Relaxed crystal structures

HfTaC2 (Pmmn), no spin, relaxed in r2SCAN:
{"group": "Pmmn", "origin": 2, "cell": {"a": 3.179, "b": 5.341, "c": 5.528}, "sites": [["Hf", "2a", 0.25, 0.25, 0.0851], ["Ta", "2b", 0.25, 0.75, 0.4193], ["C", "4e", 0.25, 0.0049, 0.7398]]}

HfTaCO (Pnma), no spin, relaxed in r2SCAN:
{"group": "Pnma", "cell": {"a": 10.604, "b": 3.076, "c": 5.674}, "sites": [["Hf", "4c", 0.2088, 0.25, 0.2406], ["Ta", "4c", 0.0403, 0.25, 0.7749], ["C", "4c", 0.3766, 0.25, 0.4982], ["O", "4c", 0.385, 0.25, 0.999]]}

HfTaCO (P21/m), no spin, relaxed in r2SCAN:
{"group": "P2_1/m", "cell": {"a": 5.578, "b": 3.204, "c": 5.581, "beta": 109.72}, "sites": [["Hf", "2e", 0.2335, 0.25, 0.4953], ["Ta", "2e", 0.795, 0.25, 0.012], ["C", "2e", 0.0021, 0.25, 0.7449], ["O", "2e", 0.5026, 0.25, 0.2338]]}

HfTaC2 (R-3m), no spin, relaxed in r2SCAN:
{"group": "R-3m", "cell": {"a": 3.209, "c": 15.779}, "sites": [["Hf", "3a", 0, 0, 0], ["Ta", "3b", 0, 0, 0.5], ["C", "6c", 0, 0, 0.2468]]}

HfTaC (Pnma), relaxed in revTPSS:
{"group": "Pnma", "cell": {"a": 10.874, "b": 3.207, "c": 5.074}, "sites": [["Hf", "4c", 0.2137, 0.25, 0.2145], ["Ta", "4c", 0.0322, 0.25, 0.7487], ["C", "4c", 0.3803, 0.25, 0.475]]}
